Relaxed structures from a DFT study of an adlayer of CH3C on Mo(321)

They can include metastable forms and reference structures, such as a clean host or a free molecule. Learned potentials proposed many of the starting structures, and made any amorphous part.

A slab (C2H3Mo66), relaxed in rev-vdW-DF2 with the first 30 atoms held:
71
Lattice="9.9571 0 0 -1.9914 11.1768 0 0 0 25" pbc="T T F"
Mo 0 0 6
Mo 7.966 1.863 6
Mo 5.974 3.726 6
Mo 3.983 5.588 6
Mo 1.991 7.451 6
Mo 0 9.314 6
Mo 2.987 0.532 6.841
Mo 0.996 2.395 6.841
Mo 8.961 4.258 6.841
Mo 6.97 6.121 6.841
Mo 4.978 7.983 6.841
Mo 2.987 9.846 6.841
Mo 5.974 1.065 7.683
Mo 3.983 2.927 7.683
Mo 1.991 4.79 7.683
Mo 0 6.653 7.683
Mo 7.966 8.516 7.683
Mo 5.974 10.379 7.683
Mo 8.961 1.597 8.525
Mo 6.97 3.46 8.525
Mo 4.978 5.322 8.525
Mo 2.987 7.185 8.525
Mo 0.996 9.048 8.525
Mo -0.996 10.911 8.525
Mo 3.983 0.266 9.366
Mo 1.991 2.129 9.366
Mo 0 3.992 9.366
Mo 7.966 5.854 9.366
Mo 5.974 7.717 9.366
Mo 3.983 9.58 9.366
Mo 6.993 0.784 10.209
Mo 4.992 2.657 10.226
Mo 3 4.517 10.194
Mo 1.014 6.374 10.221
Mo -0.975 8.246 10.216
Mo 6.993 10.099 10.216
Mo 0.043 1.3 11.064
Mo 8.017 3.178 11.065
Mo 6.009 5.019 11.08
Mo 4.018 6.892 11.069
Mo 2.025 8.758 11.067
Mo 0.042 10.619 11.073
Mo 3.032 1.851 11.906
Mo 1.028 3.714 11.906
Mo -0.95 5.587 11.892
Mo 7.005 7.414 11.913
Mo 5.015 9.293 11.907
Mo 3.015 11.147 11.916
Mo 8.011 0.511 12.778
Mo 6.072 2.327 12.753
Mo 3.974 4.259 12.788
Mo 2.019 6.112 12.777
Mo 0.023 7.99 12.784
Mo 7.992 9.825 12.771
Mo 1.002 1.064 13.483
Mo 8.959 2.951 13.465
Mo 6.883 4.749 13.544
Mo 4.931 6.73 13.501
Mo 2.952 8.526 13.487
Mo 0.964 10.402 13.497
Mo 1.863 3.46 14.223
Mo -0.066 5.303 14.223
Mo 7.923 7.138 14.221
Mo 5.948 9.028 14.23
Mo 3.941 10.874 14.235
Mo 4.104 1.673 14.277
C 5.286 3.55 14.405
C 5.065 3.377 15.886
H 4.26 2.579 16.156
H 4.635 4.279 16.349
H 5.968 3.066 16.434

A slab (C2H3Mo66), relaxed in rev-vdW-DF2 with the first 30 atoms held:
71
Lattice="9.9571 0 0 -1.9914 11.1768 0 0 0 25" pbc="T T F"
Mo 0 0 6
Mo 7.966 1.863 6
Mo 5.974 3.726 6
Mo 3.983 5.588 6
Mo 1.991 7.451 6
Mo 0 9.314 6
Mo 2.987 0.532 6.841
Mo 0.996 2.395 6.841
Mo 8.961 4.258 6.841
Mo 6.97 6.121 6.841
Mo 4.978 7.983 6.841
Mo 2.987 9.846 6.841
Mo 5.974 1.065 7.683
Mo 3.983 2.927 7.683
Mo 1.991 4.79 7.683
Mo 0 6.653 7.683
Mo 7.966 8.516 7.683
Mo 5.974 10.379 7.683
Mo 8.961 1.597 8.525
Mo 6.97 3.46 8.525
Mo 4.978 5.322 8.525
Mo 2.987 7.185 8.525
Mo 0.996 9.048 8.525
Mo -0.996 10.911 8.525
Mo 3.983 0.266 9.366
Mo 1.991 2.129 9.366
Mo 0 3.992 9.366
Mo 7.966 5.854 9.366
Mo 5.974 7.717 9.366
Mo 3.983 9.58 9.366
Mo 6.994 0.787 10.207
Mo 4.993 2.661 10.223
Mo 3.002 4.52 10.198
Mo 1.012 6.372 10.222
Mo -0.976 8.238 10.213
Mo 6.991 10.1 10.215
Mo 0.044 1.299 11.064
Mo 8.011 3.183 11.07
Mo 6.014 5.017 11.075
Mo 4.017 6.895 11.07
Mo 2.024 8.754 11.064
Mo 0.037 10.617 11.074
Mo 3.034 1.85 11.914
Mo 1.035 3.707 11.911
Mo -0.963 5.576 11.913
Mo 7.006 7.412 11.917
Mo 5.013 9.301 11.9
Mo 3.014 11.137 11.907
Mo 6.068 2.317 12.747
Mo 8.014 0.517 12.776
Mo 3.991 4.27 12.802
Mo 2.013 6.104 12.78
Mo 0.018 7.998 12.786
Mo 7.981 9.829 12.767
Mo 0.997 1.062 13.493
Mo 8.978 2.946 13.467
Mo 4.927 6.751 13.476
Mo 2.943 8.531 13.492
Mo 0.944 10.37 13.498
Mo 6.885 4.734 13.585
Mo 4.052 1.654 14.22
Mo 1.892 3.453 14.239
Mo -0.047 5.301 14.228
Mo 7.936 7.184 14.223
Mo 5.952 9.041 14.231
Mo 3.938 10.865 14.221
C 5.261 3.494 14.401
H 6.609 4.79 15.649
C 5.766 3.986 15.731
H 6.228 3.194 16.343
H 4.995 4.522 16.308

A slab (C2H3Mo66), relaxed in rev-vdW-DF2 with the first 30 atoms held:
71
Lattice="9.9571 0 0 -1.9914 11.1768 0 0 0 25" pbc="T T F"
Mo 0 0 6
Mo 7.966 1.863 6
Mo 5.974 3.726 6
Mo 3.983 5.588 6
Mo 1.991 7.451 6
Mo 0 9.314 6
Mo 2.987 0.532 6.841
Mo 0.996 2.395 6.841
Mo 8.961 4.258 6.841
Mo 6.97 6.121 6.841
Mo 4.978 7.983 6.841
Mo 2.987 9.846 6.841
Mo 5.974 1.065 7.683
Mo 3.983 2.927 7.683
Mo 1.991 4.79 7.683
Mo 0 6.653 7.683
Mo 7.966 8.516 7.683
Mo 5.974 10.379 7.683
Mo 8.961 1.597 8.525
Mo 6.97 3.46 8.525
Mo 4.978 5.322 8.525
Mo 2.987 7.185 8.525
Mo 0.996 9.048 8.525
Mo -0.996 10.911 8.525
Mo 3.983 0.266 9.366
Mo 1.991 2.129 9.366
Mo 0 3.992 9.366
Mo 7.966 5.854 9.366
Mo 5.974 7.717 9.366
Mo 3.983 9.58 9.366
Mo 6.99 0.784 10.227
Mo 5.001 2.651 10.222
Mo 3.013 4.514 10.22
Mo 1.012 6.375 10.212
Mo -0.981 8.231 10.201
Mo 6.987 10.105 10.207
Mo 2.013 8.756 11.034
Mo 0.035 1.315 11.069
Mo 7.999 3.164 11.073
Mo 6.004 5.04 11.087
Mo 4.016 6.899 11.089
Mo 0.032 10.619 11.067
Mo 3.036 1.84 11.912
Mo 1.034 3.694 11.902
Mo -0.962 5.556 11.907
Mo 7.008 7.433 11.906
Mo 5.023 9.292 11.894
Mo 3.016 11.138 11.916
Mo 8.068 9.854 12.725
Mo 7.988 0.505 12.789
Mo 5.998 2.364 12.79
Mo 4.007 4.257 12.785
Mo 2.008 6.096 12.751
Mo 0.034 7.965 12.754
Mo 0.965 1.104 13.493
Mo 8.92 2.936 13.493
Mo 6.938 4.818 13.48
Mo 2.898 8.503 13.524
Mo 0.984 10.412 13.48
Mo 4.936 6.721 13.569
Mo 3.988 1.564 14.237
Mo 1.969 3.423 14.22
Mo -0.014 5.285 14.204
Mo 7.938 7.201 14.22
Mo 6.028 9.017 14.227
Mo 3.945 10.823 14.251
C 4.232 8.526 15.137
C 3.774 8.151 16.535
H 2.697 7.907 16.57
H 4.322 7.271 16.911
H 3.947 8.977 17.247

A slab (C2H3Mo66), relaxed in rev-vdW-DF2 with the first 30 atoms held:
71
Lattice="9.9571 0 0 -1.9914 11.1768 0 0 0 25" pbc="T T F"
Mo 0 0 6
Mo 7.966 1.863 6
Mo 5.974 3.726 6
Mo 3.983 5.588 6
Mo 1.991 7.451 6
Mo 0 9.314 6
Mo 2.987 0.532 6.841
Mo 0.996 2.395 6.841
Mo 8.961 4.258 6.841
Mo 6.97 6.121 6.841
Mo 4.978 7.983 6.841
Mo 2.987 9.846 6.841
Mo 5.974 1.065 7.683
Mo 3.983 2.927 7.683
Mo 1.991 4.79 7.683
Mo 0 6.653 7.683
Mo 7.966 8.516 7.683
Mo 5.974 10.379 7.683
Mo 8.961 1.597 8.525
Mo 6.97 3.46 8.525
Mo 4.978 5.322 8.525
Mo 2.987 7.185 8.525
Mo 0.996 9.048 8.525
Mo -0.996 10.911 8.525
Mo 3.983 0.266 9.366
Mo 1.991 2.129 9.366
Mo 0 3.992 9.366
Mo 7.966 5.854 9.366
Mo 5.974 7.717 9.366
Mo 3.983 9.58 9.366
Mo 6.993 0.788 10.222
Mo 5.004 2.651 10.22
Mo 3.003 4.512 10.212
Mo 1.011 6.369 10.201
Mo -0.979 8.242 10.207
Mo 6.99 10.098 10.227
Mo 4.005 6.893 11.034
Mo 0.034 1.301 11.073
Mo 7.996 3.177 11.087
Mo 6.007 5.036 11.089
Mo 2.023 8.756 11.067
Mo 0.035 10.629 11.069
Mo 3.025 1.832 11.902
Mo 1.029 3.693 11.907
Mo -0.958 5.57 11.906
Mo 7.014 7.43 11.894
Mo 5.008 9.275 11.915
Mo 3.036 11.154 11.912
Mo 0.102 7.991 12.725
Mo 7.989 0.501 12.79
Mo 5.998 2.394 12.785
Mo 4 4.234 12.751
Mo 2.026 6.102 12.754
Mo 7.988 9.819 12.789
Mo 0.954 1.073 13.493
Mo 8.929 2.955 13.48
Mo 4.889 6.641 13.524
Mo 2.976 8.55 13.48
Mo 0.965 10.418 13.493
Mo 6.927 4.859 13.569
Mo 3.96 1.56 14.22
Mo 1.977 3.423 14.204
Mo -0.028 5.339 14.22
Mo 8.02 7.155 14.227
Mo 3.988 10.878 14.237
Mo 5.936 8.96 14.251
C 6.224 6.664 15.136
C 5.767 6.288 16.535
H 4.691 6.042 16.571
H 6.317 5.408 16.91
H 5.94 7.113 17.247

A slab (C6H9Mo66), relaxed in rev-vdW-DF2 with the first 30 atoms held:
81
Lattice="9.9571 0 0 -1.9914 11.1768 0 0 0 25" pbc="T T F"
Mo 0 0 6
Mo 7.966 1.863 6
Mo 5.974 3.726 6
Mo 3.983 5.588 6
Mo 1.991 7.451 6
Mo 0 9.314 6
Mo 2.987 0.532 6.841
Mo 0.996 2.395 6.841
Mo 8.961 4.258 6.841
Mo 6.97 6.121 6.841
Mo 4.978 7.983 6.841
Mo 2.987 9.846 6.841
Mo 5.974 1.065 7.683
Mo 3.983 2.927 7.683
Mo 1.991 4.79 7.683
Mo 0 6.653 7.683
Mo 7.966 8.516 7.683
Mo 5.974 10.379 7.683
Mo 8.961 1.597 8.525
Mo 6.97 3.46 8.525
Mo 4.978 5.322 8.525
Mo 2.987 7.185 8.525
Mo 0.996 9.048 8.525
Mo -0.996 10.911 8.525
Mo 3.983 0.266 9.366
Mo 1.991 2.129 9.366
Mo 0 3.992 9.366
Mo 7.966 5.854 9.366
Mo 5.974 7.717 9.366
Mo 3.983 9.58 9.366
Mo 6.981 0.796 10.184
Mo 4.991 2.653 10.229
Mo 2.998 4.521 10.184
Mo 1.008 6.379 10.229
Mo -0.985 8.247 10.184
Mo 6.983 10.104 10.229
Mo 0.034 1.294 11.069
Mo 8.013 3.183 11.07
Mo 6.008 5.02 11.068
Mo 4.03 6.908 11.07
Mo 2.026 8.745 11.068
Mo 0.047 10.634 11.071
Mo 3.044 1.867 11.89
Mo 1.02 3.69 11.928
Mo -0.939 5.592 11.89
Mo 6.994 7.415 11.928
Mo 5.035 9.318 11.889
Mo 3.011 11.141 11.928
Mo 7.977 0.546 12.789
Mo 6.065 2.316 12.755
Mo 3.994 4.272 12.789
Mo 2.082 6.042 12.756
Mo 0.011 7.997 12.789
Mo 8.057 9.767 12.755
Mo 8.943 3.006 13.489
Mo 4.96 6.731 13.489
Mo 0.978 10.457 13.489
Mo 0.931 1.008 13.554
Mo 6.906 4.734 13.553
Mo 2.924 8.46 13.553
Mo 1.846 3.403 14.246
Mo 7.819 7.128 14.246
Mo 3.837 10.854 14.246
Mo 4.016 1.701 14.281
Mo 0.033 5.428 14.282
Mo 6.008 9.153 14.281
C 5.286 3.541 14.405
C 1.304 7.269 14.405
C 7.278 10.992 14.405
C 5.09 3.376 15.891
C 1.106 7.104 15.89
C 7.081 10.827 15.891
H 4.279 2.593 16.175
H 0.294 6.322 16.174
H 6.27 10.043 16.175
H 8.673 0.563 16.362
H 5.999 3.049 16.42
H 4.69 4.29 16.362
H 2.014 6.777 16.421
H 0.706 8.018 16.361
H 7.99 10.5 16.42

A slab (C6H9Mo66), relaxed in rev-vdW-DF2 with the first 30 atoms held:
81
Lattice="9.9571 0 0 -1.9914 11.1768 0 0 0 25" pbc="T T F"
Mo 0 0 6
Mo 7.966 1.863 6
Mo 5.974 3.726 6
Mo 3.983 5.588 6
Mo 1.991 7.451 6
Mo 0 9.314 6
Mo 2.987 0.532 6.841
Mo 0.996 2.395 6.841
Mo 8.961 4.258 6.841
Mo 6.97 6.121 6.841
Mo 4.978 7.983 6.841
Mo 2.987 9.846 6.841
Mo 5.974 1.065 7.683
Mo 3.983 2.927 7.683
Mo 1.991 4.79 7.683
Mo 0 6.653 7.683
Mo 7.966 8.516 7.683
Mo 5.974 10.379 7.683
Mo 8.961 1.597 8.525
Mo 6.97 3.46 8.525
Mo 4.978 5.322 8.525
Mo 2.987 7.185 8.525
Mo 0.996 9.048 8.525
Mo -0.996 10.911 8.525
Mo 3.983 0.266 9.366
Mo 1.991 2.129 9.366
Mo 0 3.992 9.366
Mo 7.966 5.854 9.366
Mo 5.974 7.717 9.366
Mo 3.983 9.58 9.366
Mo 6.98 0.8 10.229
Mo 4.991 2.667 10.191
Mo 3.005 4.51 10.22
Mo 1.018 6.377 10.212
Mo -0.981 8.236 10.236
Mo 6.983 10.103 10.184
Mo 0.048 1.322 11.064
Mo 7.992 3.163 11.085
Mo 6.01 5.024 11.069
Mo 4.017 6.891 11.063
Mo 2.038 8.775 11.065
Mo 0.039 10.607 11.067
Mo 5.03 0.011 11.875
Mo 3.028 1.84 11.914
Mo 1.05 3.721 11.894
Mo -0.984 5.549 11.934
Mo 6.984 7.437 11.899
Mo 4.994 9.3 11.908
Mo 8.053 0.456 12.744
Mo 5.965 2.413 12.808
Mo 4.025 4.244 12.775
Mo 2.063 6.116 12.779
Mo 0.105 7.887 12.774
Mo 7.982 9.853 12.769
Mo 0.984 1.122 13.477
Mo 8.89 2.84 13.549
Mo 4.978 6.668 13.478
Mo 2.973 8.562 13.465
Mo 0.943 10.334 13.539
Mo 6.928 4.886 13.577
Mo 3.849 1.563 14.229
Mo 1.909 3.462 14.235
Mo -0.079 5.23 14.245
Mo 5.828 9.041 14.246
Mo 8.012 7.382 14.345
Mo 4.019 10.995 14.271
C 7.273 1.653 14.406
C -0.656 9.155 14.405
C 8.056 5.543 15.313
C 7.08 1.455 15.889
C -0.849 9.032 15.896
H 6.268 0.67 16.165
H 8.272 8.276 16.199
H -1.226 9.964 16.347
H 7.989 1.114 16.409
H 6.678 2.353 16.384
H 0.05 8.688 16.431
H 6.599 4.577 16.618
C 7.614 5.022 16.662
H 8.297 4.256 17.069
H 7.551 5.844 17.397

A slab (C6H9Mo66), relaxed in rev-vdW-DF2 with the first 30 atoms held:
81
Lattice="9.9571 0 0 -1.9914 11.1768 0 0 0 25" pbc="T T F"
Mo 0 0 6
Mo 7.966 1.863 6
Mo 5.974 3.726 6
Mo 3.983 5.588 6
Mo 1.991 7.451 6
Mo 0 9.314 6
Mo 2.987 0.532 6.841
Mo 0.996 2.395 6.841
Mo 8.961 4.258 6.841
Mo 6.97 6.121 6.841
Mo 4.978 7.983 6.841
Mo 2.987 9.846 6.841
Mo 5.974 1.065 7.683
Mo 3.983 2.927 7.683
Mo 1.991 4.79 7.683
Mo 0 6.653 7.683
Mo 7.966 8.516 7.683
Mo 5.974 10.379 7.683
Mo 8.961 1.597 8.525
Mo 6.97 3.46 8.525
Mo 4.978 5.322 8.525
Mo 2.987 7.185 8.525
Mo 0.996 9.048 8.525
Mo -0.996 10.911 8.525
Mo 3.983 0.266 9.366
Mo 1.991 2.129 9.366
Mo 0 3.992 9.366
Mo 7.966 5.854 9.366
Mo 5.974 7.717 9.366
Mo 3.983 9.58 9.366
Mo 6.975 0.787 10.241
Mo 4.989 2.661 10.191
Mo 3.008 4.513 10.222
Mo 1.018 6.384 10.207
Mo -0.977 8.242 10.22
Mo 6.981 10.103 10.186
Mo 0.038 1.321 11.062
Mo 7.993 3.159 11.073
Mo 6.018 5.03 11.059
Mo 4.012 6.9 11.066
Mo 2.041 8.772 11.066
Mo 0.038 10.606 11.072
Mo 3.021 1.841 11.905
Mo 1.036 3.719 11.881
Mo -0.967 5.548 11.92
Mo 7.021 7.438 11.896
Mo 4.993 9.299 11.925
Mo 3.024 11.172 11.896
Mo 0.106 7.909 12.744
Mo 8.059 0.444 12.784
Mo 5.968 2.438 12.784
Mo 4.004 4.238 12.774
Mo 2.035 6.101 12.769
Mo 7.991 9.843 12.766
Mo 0.962 1.146 13.479
Mo 8.881 2.887 13.54
Mo 6.936 4.854 13.515
Mo 5.028 6.594 13.454
Mo 0.918 10.356 13.534
Mo 2.995 8.564 13.567
Mo 3.83 1.58 14.233
Mo 1.891 3.45 14.229
Mo -0.046 5.255 14.231
Mo 8.05 7.288 14.287
Mo 5.834 8.96 14.274
Mo 3.989 11.153 14.345
C 7.307 1.708 14.424
C -0.667 9.139 14.394
C 4.051 9.297 15.286
H 2.405 7.848 15.488
C 7.085 1.604 15.914
C -0.899 8.979 15.872
H 8.212 8.216 16.139
C 3.161 8.448 16.135
H 6.214 0.889 16.211
H -1.301 9.896 16.333
H 6.745 2.556 16.352
H -0.015 8.633 16.431
H 7.963 1.226 16.462
H 3.685 7.655 16.693
H 2.516 9.037 16.809

A slab (C6H9Mo66), relaxed in rev-vdW-DF2 with the first 30 atoms held:
81
Lattice="9.9571 0 0 -1.9914 11.1768 0 0 0 25" pbc="T T F"
Mo 0 0 6
Mo 7.966 1.863 6
Mo 5.974 3.726 6
Mo 3.983 5.588 6
Mo 1.991 7.451 6
Mo 0 9.314 6
Mo 2.987 0.532 6.841
Mo 0.996 2.395 6.841
Mo 8.961 4.258 6.841
Mo 6.97 6.121 6.841
Mo 4.978 7.983 6.841
Mo 2.987 9.846 6.841
Mo 5.974 1.065 7.683
Mo 3.983 2.927 7.683
Mo 1.991 4.79 7.683
Mo 0 6.653 7.683
Mo 7.966 8.516 7.683
Mo 5.974 10.379 7.683
Mo 8.961 1.597 8.525
Mo 6.97 3.46 8.525
Mo 4.978 5.322 8.525
Mo 2.987 7.185 8.525
Mo 0.996 9.048 8.525
Mo -0.996 10.911 8.525
Mo 3.983 0.266 9.366
Mo 1.991 2.129 9.366
Mo 0 3.992 9.366
Mo 7.966 5.854 9.366
Mo 5.974 7.717 9.366
Mo 3.983 9.58 9.366
Mo 6.975 0.787 10.241
Mo 4.989 2.661 10.191
Mo 3.008 4.513 10.222
Mo 1.018 6.384 10.208
Mo -0.977 8.242 10.22
Mo 6.981 10.103 10.187
Mo 0.038 1.321 11.062
Mo 7.992 3.159 11.073
Mo 6.018 5.03 11.059
Mo 4.012 6.9 11.066
Mo 2.04 8.772 11.065
Mo 0.037 10.606 11.072
Mo 3.02 1.841 11.904
Mo 1.036 3.719 11.88
Mo -0.967 5.548 11.919
Mo 7.021 7.438 11.896
Mo 4.993 9.299 11.925
Mo 3.024 11.173 11.896
Mo 0.106 7.909 12.745
Mo 8.059 0.444 12.784
Mo 5.967 2.438 12.785
Mo 4.003 4.238 12.774
Mo 2.035 6.101 12.769
Mo 7.991 9.843 12.766
Mo 0.962 1.145 13.479
Mo 8.881 2.888 13.54
Mo 6.936 4.853 13.514
Mo 5.027 6.595 13.454
Mo 0.918 10.355 13.534
Mo 2.996 8.564 13.566
Mo 3.83 1.58 14.232
Mo 1.89 3.45 14.229
Mo -0.046 5.255 14.231
Mo 8.051 7.288 14.287
Mo 5.834 8.961 14.275
Mo 3.989 11.154 14.346
C 7.306 1.71 14.423
C -0.669 9.14 14.395
C 4.05 9.296 15.286
H 2.405 7.851 15.491
C 7.082 1.61 15.914
C -0.905 8.982 15.872
H 8.208 8.216 16.139
C 3.163 8.448 16.138
H 6.218 0.886 16.212
H 6.731 2.56 16.346
H -1.311 9.899 16.33
H -0.022 8.64 16.436
H 7.961 1.243 16.466
H 3.687 7.653 16.693
H 2.52 9.036 16.815

A slab (C10H15Mo66), relaxed in rev-vdW-DF2 with the first 30 atoms held:
91
Lattice="9.9571 0 0 -1.9914 11.1768 0 0 0 25" pbc="T T F"
Mo 0 0 6
Mo 7.966 1.863 6
Mo 5.974 3.726 6
Mo 3.983 5.588 6
Mo 1.991 7.451 6
Mo 0 9.314 6
Mo 2.987 0.532 6.841
Mo 0.996 2.395 6.841
Mo 8.961 4.258 6.841
Mo 6.97 6.121 6.841
Mo 4.978 7.983 6.841
Mo 2.987 9.846 6.841
Mo 5.974 1.065 7.683
Mo 3.983 2.927 7.683
Mo 1.991 4.79 7.683
Mo 0 6.653 7.683
Mo 7.966 8.516 7.683
Mo 5.974 10.379 7.683
Mo 8.961 1.597 8.525
Mo 6.97 3.46 8.525
Mo 4.978 5.322 8.525
Mo 2.987 7.185 8.525
Mo 0.996 9.048 8.525
Mo -0.996 10.911 8.525
Mo 3.983 0.266 9.366
Mo 1.991 2.129 9.366
Mo 0 3.992 9.366
Mo 7.966 5.854 9.366
Mo 5.974 7.717 9.366
Mo 3.983 9.58 9.366
Mo 6.982 0.799 10.186
Mo 4.985 2.648 10.237
Mo 2.995 4.523 10.183
Mo 1.001 6.378 10.237
Mo -0.983 8.254 10.18
Mo 6.981 10.111 10.226
Mo 0.027 1.297 11.081
Mo 8.005 3.184 11.064
Mo 6.002 5.019 11.066
Mo 4.023 6.915 11.062
Mo 2.019 8.751 11.07
Mo 0.047 10.634 11.06
Mo 3.02 1.864 11.885
Mo 0.996 3.693 11.925
Mo -0.981 5.594 11.874
Mo 6.992 7.423 11.916
Mo 5.035 9.315 11.871
Mo 3.005 11.142 11.938
Mo 8.072 9.762 12.737
Mo 7.996 0.532 12.791
Mo 6.084 2.298 12.772
Mo 4.01 4.282 12.769
Mo 2.07 6.012 12.762
Mo 0.022 8 12.787
Mo 0.943 0.98 13.547
Mo 6.903 4.761 13.54
Mo 4.948 6.72 13.477
Mo 2.945 8.41 13.537
Mo 8.914 3.029 13.55
Mo 0.982 10.465 13.561
Mo 3.979 1.817 14.337
Mo 1.808 3.387 14.255
Mo -0.048 5.54 14.344
Mo 7.799 7.148 14.259
Mo 5.979 9.155 14.291
Mo 3.841 10.787 14.267
C 5.316 3.558 14.4
C 1.322 7.255 14.414
C 7.29 10.962 14.4
C 0.03 3.688 15.325
C 2.056 11.154 15.323
C 5.106 3.46 15.891
C 1.149 7.099 15.905
C 7.11 10.764 15.882
H 4.246 2.732 16.191
H 0.291 6.368 16.206
H 6.28 9.992 16.166
H 4.751 4.408 16.326
H 8.717 0.487 16.387
H 5.99 3.1 16.444
H 2.045 6.71 16.416
H 0.811 8.026 16.392
H 8.016 10.403 16.397
H 8.473 2.684 16.531
C -0.497 3.179 16.646
H 0.589 10.229 16.649
C 1.607 10.666 16.682
H 0.181 2.449 17.122
H 2.282 9.901 17.104
H 3.548 0.327 17.402
H -0.658 4.01 17.356

A slab (C10H15Mo66), relaxed in rev-vdW-DF2 with the first 30 atoms held:
91
Lattice="9.9571 0 0 -1.9914 11.1768 0 0 0 25" pbc="T T F"
Mo 0 0 6
Mo 7.966 1.863 6
Mo 5.974 3.726 6
Mo 3.983 5.588 6
Mo 1.991 7.451 6
Mo 0 9.314 6
Mo 2.987 0.532 6.841
Mo 0.996 2.395 6.841
Mo 8.961 4.258 6.841
Mo 6.97 6.121 6.841
Mo 4.978 7.983 6.841
Mo 2.987 9.846 6.841
Mo 5.974 1.065 7.683
Mo 3.983 2.927 7.683
Mo 1.991 4.79 7.683
Mo 0 6.653 7.683
Mo 7.966 8.516 7.683
Mo 5.974 10.379 7.683
Mo 8.961 1.597 8.525
Mo 6.97 3.46 8.525
Mo 4.978 5.322 8.525
Mo 2.987 7.185 8.525
Mo 0.996 9.048 8.525
Mo -0.996 10.911 8.525
Mo 3.983 0.266 9.366
Mo 1.991 2.129 9.366
Mo 0 3.992 9.366
Mo 7.966 5.854 9.366
Mo 5.974 7.717 9.366
Mo 3.983 9.58 9.366
Mo 6.981 0.79 10.24
Mo 4.989 2.656 10.19
Mo 2.994 4.514 10.236
Mo 1.009 6.386 10.184
Mo -0.986 8.246 10.221
Mo 6.983 10.115 10.184
Mo 0.037 1.323 11.066
Mo 7.996 3.154 11.059
Mo 6.016 5.052 11.063
Mo 4.013 6.885 11.072
Mo 2.034 8.77 11.055
Mo 0.03 10.611 11.08
Mo 2.995 1.828 11.928
Mo 1 3.719 11.889
Mo -0.97 5.559 11.918
Mo 7.028 7.457 11.865
Mo 4.997 9.271 11.931
Mo 3.031 11.174 11.909
Mo 0.101 7.905 12.735
Mo 8.084 0.424 12.767
Mo 6.017 2.42 12.791
Mo 4.064 4.146 12.765
Mo 2.009 6.137 12.794
Mo 8.003 9.847 12.784
Mo 6.947 4.876 13.446
Mo 4.927 6.551 13.54
Mo 2.958 8.578 13.541
Mo 0.939 10.29 13.544
Mo 0.968 1.159 13.559
Mo 8.915 2.878 13.586
Mo 3.826 1.519 14.251
Mo 1.958 3.662 14.343
Mo -0.151 5.343 14.253
Mo 7.971 7.302 14.299
Mo 5.828 8.924 14.259
Mo 3.998 11.123 14.31
C 7.31 1.668 14.401
C 3.317 5.377 14.414
C -0.679 9.107 14.406
C 2.03 1.818 15.33
C 4.024 9.268 15.283
C 7.804 2.168 15.735
H 8.66 2.961 15.651
C 3.148 5.226 15.906
C -0.872 8.916 15.887
H 2.286 4.5 16.207
H 8.242 8.156 16.167
H 7.032 2.724 16.293
H 8.244 1.378 16.365
H 4.044 4.835 16.415
H 2.814 6.156 16.391
H 0.026 8.551 16.412
H -1.252 9.824 16.382
H 2.54 8.335 16.59
C 3.508 8.872 16.649
H 0.606 0.834 16.662
C 1.602 1.319 16.692
H 2.308 0.582 17.113
H 4.215 8.221 17.192
H 3.326 9.765 17.275
H 1.517 2.152 17.412

A slab (C10H15Mo66), relaxed in rev-vdW-DF2 with the first 30 atoms held:
91
Lattice="9.9571 0 0 -1.9914 11.1768 0 0 0 25" pbc="T T F"
Mo 0 0 6
Mo 7.966 1.863 6
Mo 5.974 3.726 6
Mo 3.983 5.588 6
Mo 1.991 7.451 6
Mo 0 9.314 6
Mo 2.987 0.532 6.841
Mo 0.996 2.395 6.841
Mo 8.961 4.258 6.841
Mo 6.97 6.121 6.841
Mo 4.978 7.983 6.841
Mo 2.987 9.846 6.841
Mo 5.974 1.065 7.683
Mo 3.983 2.927 7.683
Mo 1.991 4.79 7.683
Mo 0 6.653 7.683
Mo 7.966 8.516 7.683
Mo 5.974 10.379 7.683
Mo 8.961 1.597 8.525
Mo 6.97 3.46 8.525
Mo 4.978 5.322 8.525
Mo 2.987 7.185 8.525
Mo 0.996 9.048 8.525
Mo -0.996 10.911 8.525
Mo 3.983 0.266 9.366
Mo 1.991 2.129 9.366
Mo 0 3.992 9.366
Mo 7.966 5.854 9.366
Mo 5.974 7.717 9.366
Mo 3.983 9.58 9.366
Mo 6.981 0.793 10.19
Mo 4.985 2.652 10.236
Mo 3 4.523 10.184
Mo 1.006 6.383 10.222
Mo -0.983 8.252 10.184
Mo 6.981 10.104 10.24
Mo 0.03 1.291 11.059
Mo 8.007 3.189 11.063
Mo 6.005 5.022 11.072
Mo 4.025 6.907 11.055
Mo 2.022 8.748 11.08
Mo 0.037 10.637 11.065
Mo 2.991 1.856 11.888
Mo 1.022 3.697 11.918
Mo -0.938 5.594 11.865
Mo 6.988 7.408 11.932
Mo 5.023 9.311 11.909
Mo 2.995 11.142 11.928
Mo 2.093 6.043 12.735
Mo 8.008 0.557 12.791
Mo 6.055 2.283 12.765
Mo 4.001 4.274 12.794
Mo 0.037 7.983 12.785
Mo 8.084 9.738 12.767
Mo 8.938 3.013 13.446
Mo 6.918 4.687 13.54
Mo 4.949 6.714 13.541
Mo 2.93 8.427 13.544
Mo 0.949 1.015 13.586
Mo 0.968 10.472 13.558
Mo 3.948 1.797 14.343
Mo 1.84 3.481 14.253
Mo 0.008 5.438 14.299
Mo 7.82 7.059 14.259
Mo 5.99 9.259 14.31
Mo 3.825 10.832 14.251
C 5.308 3.514 14.413
C 1.313 7.244 14.407
C 7.31 10.983 14.402
C 6.014 7.404 15.282
C 2.03 11.13 15.33
H 0.696 1.098 15.65
C 9.795 0.308 15.735
C 5.139 3.365 15.905
C 1.116 7.054 15.888
H 4.279 2.634 16.207
H 0.272 6.293 16.165
H 9.024 0.866 16.291
H 6.035 2.979 16.416
H 4.799 4.294 16.387
H 2.012 6.69 16.416
H 0.732 7.961 16.381
H -1.714 10.695 16.367
H 4.519 6.475 16.576
C 5.491 7.004 16.644
H 0.597 10.146 16.653
C 1.596 10.626 16.688
H 2.298 9.883 17.108
H 6.19 6.343 17.186
H 5.312 7.894 17.275
H 3.505 0.28 17.413
